Relaxed surfaces of Ca3BiN (P63/mmc)

Miller indices refer to the conventional cell with roughly a = 6.9 Å, c = 11.5 Å. A slab's termination, or an adsorbate's site, needn't be the most stable one. Unless it was free, the lattice is the bulk crystal's, which may come from another functional.

A (0001) slab (8 Bi, 24 Ca and 8 N atoms), relaxed in r2SCAN+rVV10 with the first 18 atoms held:
40
Lattice="6.9039 0 0 0 11.9578 0 0 0 26.509" pbc="T T F"
Ca 1.886 1.089 11.706
Ca 5.018 1.089 11.706
Ca 3.452 3.802 11.706
Bi 0 3.986 11.706
Ca 1.566 7.068 11.706
Ca 5.338 7.068 11.706
Ca 0 9.781 11.706
Bi 3.452 9.965 11.706
N 3.452 1.993 13.254
N 0 7.972 13.254
Bi 0 0 14.578
Ca 3.452 0 14.578
Ca 1.726 2.989 14.578
Ca 5.178 2.989 14.578
Ca 0 5.979 14.578
Bi 3.452 5.979 14.578
Ca 1.726 8.968 14.578
Ca 5.178 8.968 14.578
N 3.452 9.99 7.861
Ca 3.452 0.023 8.435
Ca 1.766 9.083 8.71
Ca 5.138 9.083 8.71
Bi 3.452 5.846 8.921
Ca 0 6.074 8.945
Bi 0 0.184 9.024
Ca 1.769 2.951 8.994
Ca 5.135 2.951 8.994
N 3.452 2.066 10.111
N 0 7.907 10.1
N 0 4.001 15.819
N 3.452 9.932 16.134
Ca 3.452 7.973 17.236
Ca 1.77 10.99 17.243
Ca 5.134 10.99 17.243
Bi 3.452 1.814 17.403
Bi 0 8.162 17.472
Ca 1.536 4.829 17.59
Ca 5.368 4.829 17.59
Ca 0 2.214 17.706
N 0 4.013 18.776

A (10-10) slab (12 Bi, 36 Ca and 12 N atoms), relaxed in r2SCAN+rVV10 with the first 24 atoms held:
60
Lattice="6.9039 0 0 0 11.489 0 0 0 32.9568" pbc="T T F"
Ca 0 0 13.489
Bi 3.452 0 13.489
Ca 0 5.744 13.489
Bi 3.452 5.744 13.489
Ca 1.566 8.617 14.578
Ca 5.338 8.617 14.578
Bi 0 2.872 15.482
N 0 7.068 15.482
N 0 10.165 15.482
Ca 3.452 2.872 15.666
Ca 1.726 0 16.478
Ca 5.178 0 16.478
Ca 1.726 5.744 16.478
Ca 5.178 5.744 16.478
Ca 0 8.617 17.291
N 3.452 1.324 17.475
N 3.452 4.421 17.475
Bi 3.452 8.617 17.475
Ca 1.886 2.872 18.379
Ca 5.018 2.872 18.379
Bi 0 0 19.468
Ca 3.452 0 19.468
Bi 0 5.744 19.468
Ca 3.452 5.744 19.468
Bi 0 5.972 7.609
Ca 3.452 5.416 7.702
Ca 1.887 8.488 8.682
Ca 5.017 8.488 8.682
N 3.452 6.951 9.431
Bi 3.452 2.841 9.624
Ca 0 3.006 9.596
N 3.452 10.001 9.615
Ca 1.837 0.019 10.496
Ca 5.067 0.019 10.496
Ca 1.712 5.714 10.538
Ca 5.192 5.714 10.538
N 0 1.284 11.353
Ca 3.452 8.571 11.377
N 0 4.408 11.522
Bi 0 8.668 11.495
Ca 1.565 2.849 12.357
Ca 5.339 2.849 12.357
Ca 1.887 8.593 20.6
Ca 5.017 8.593 20.6
N 3.452 10.153 21.434
Bi 3.452 2.923 21.462
Ca 0 2.827 21.58
N 3.452 7.028 21.604
Ca 1.74 11.458 22.418
Ca 5.164 11.458 22.418
Ca 1.615 5.763 22.461
Ca 5.289 5.763 22.461
N 0 4.256 23.342
Bi 0 8.585 23.333
Ca 3.452 8.75 23.361
N 0 1.206 23.525
Ca 1.565 2.743 24.275
Ca 5.339 2.743 24.275
Bi 3.452 0.227 25.348
Ca 0 11.161 25.255
